Relaxed surfaces of LaS2 (P21/c)

Miller indices refer to the conventional cell with roughly a = 8.2 Å, b = 4.1 Å, c = 8.1 Å, beta = 90.3°. A slab's termination, or an adsorbate's site, needn't be the most stable one. Unless it was free, the lattice is the bulk crystal's, which may come from another functional.

A (111) slab (16 La and 32 S atoms), relaxed in r2SCAN+rVV10:
48
Lattice="9.1621 0 0 1.8659 8.9784 0 0 0 29.064" pbc="T T F"
S 5.703 4.88 7.935
S 5.193 1.055 8.418
La 3.236 3.714 8.658
S 1.877 0.902 9.061
La 5.639 7.46 9.239
S 8.978 0.675 9.482
S 9.673 4.113 9.455
La 7.015 3.124 9.8
S 3.163 6.328 9.788
S 5.97 0.292 10.224
La 9.691 6.778 10.566
S 4.097 3.179 11.202
S 6.879 5.721 11.17
La 1.249 2.08 11.701
S 4.955 8.547 12.012
La 3.973 5.837 12.529
S 7.738 2.513 12.729
S 1.904 8.269 12.722
S 1.295 4.849 12.912
S 8.966 8.097 13.013
La 5.105 1.515 13.262
S 5.949 7.814 13.737
La 7.764 5.197 13.865
S 2.159 1.744 14.492
S 5.024 4.127 14.572
La 8.581 0.674 15.199
S 3.099 7.035 15.327
La 2.078 4.355 15.802
S 9.245 6.752 16.051
S 5.888 1.022 16.152
S 8.607 3.357 16.335
S 7.145 6.58 16.342
La 3.21 0.034 16.535
S 4.093 6.302 17.052
La 5.934 3.79 17.363
S 0.304 0.149 17.894
S 3.086 2.691 17.862
La 8.52 8.071 18.498
S 1.213 5.578 18.84
La 9.33 2.747 19.264
S 5.885 8.521 19.276
S 6.672 1.758 19.609
S 7.367 5.196 19.582
La 3.41 7.389 19.825
S 5.305 4.968 20.003
La 3.947 2.157 20.406
S 1.99 4.816 20.646
S 1.48 0.99 21.129

A (10-2) slab (12 La and 24 S atoms), relaxed in r2SCAN+rVV10:
36
Lattice="4.1271 0 0 0 18.3139 0 0 0 25.7617" pbc="T T F"
S 3.187 7.825 7.956
S 3.003 16.982 7.956
S 3.804 3.85 8.209
S 2.386 13.007 8.209
La 1.14 6.323 9.162
La 0.924 15.48 9.162
La 2.943 1.138 9.32
La 3.247 10.295 9.32
S 0.762 3.203 9.888
S 1.302 12.36 9.888
S 1.113 8.803 10.715
S 0.95 17.96 10.715
S 3.047 5.879 11.411
S 3.144 15.036 11.411
S 2.701 2.228 12.132
S 3.49 11.385 12.132
La 0.891 4.383 12.853
La 2.955 8.441 12.909
La 1.173 13.54 12.853
La 3.236 17.598 12.909
S 1.426 1.438 13.63
S 0.637 10.595 13.63
S 0.984 6.944 14.35
S 1.08 16.101 14.35
S 3.177 4.021 15.047
S 3.014 13.178 15.047
S 3.365 0.464 15.873
S 2.826 9.621 15.873
La 1.184 2.529 16.442
La 0.88 11.686 16.442
La 3.203 6.501 16.6
La 2.987 15.658 16.6
S 1.741 8.973 17.552
S 0.323 18.13 17.552
S 1.124 4.998 17.806
S 0.94 14.155 17.806

A (11-2) slab (16 La and 32 S atoms), relaxed in r2SCAN+rVV10:
48
Lattice="9.1702 0 0 3.7081 11.0133 0 0 0 28.5599" pbc="T T F"
S 10.372 8.347 9.594
S 9.694 6.393 9.675
La 7.461 8.319 9.744
La 5.679 2.73 9.806
S 8.553 2.875 9.81
S 6.04 5.703 9.779
S 4.279 0.19 9.89
S 8.009 0.874 10.084
S 3.189 3.61 10.638
S 4.935 9.18 10.589
La 3.359 6.567 10.791
La 1.685 1.124 10.953
La 7.597 5.212 12.184
La 9.71 10.64 12.322
S 7.906 8.155 12.488
S 6.192 2.636 12.594
S 10.47 5.437 12.835
S 11.392 8.259 12.798
S 9.833 3.46 12.888
S 8.938 0.353 13.291
S 3.252 0.569 13.313
S 5.039 6.018 13.271
La 5.182 8.907 13.444
La 3.548 3.548 13.604
La 9.461 7.649 14.956
La 7.827 2.29 15.116
S 9.757 10.628 15.247
S 7.97 5.179 15.289
S 4.071 10.844 15.269
S 2.539 5.76 15.725
S 3.176 7.737 15.672
S 1.617 2.938 15.762
S 6.817 8.561 15.966
S 5.103 3.042 16.072
La 3.299 0.557 16.237
La 5.412 5.985 16.376
La 11.324 10.073 17.607
La 9.65 4.63 17.769
S 9.82 7.587 17.922
S 8.074 2.017 17.971
S 5 10.323 18.476
S 8.73 11.007 18.67
La 5.548 2.878 18.816
S 6.969 5.494 18.78
S 4.456 8.322 18.75
La 7.33 8.467 18.754
S 3.315 4.804 18.885
S 2.637 2.851 18.966
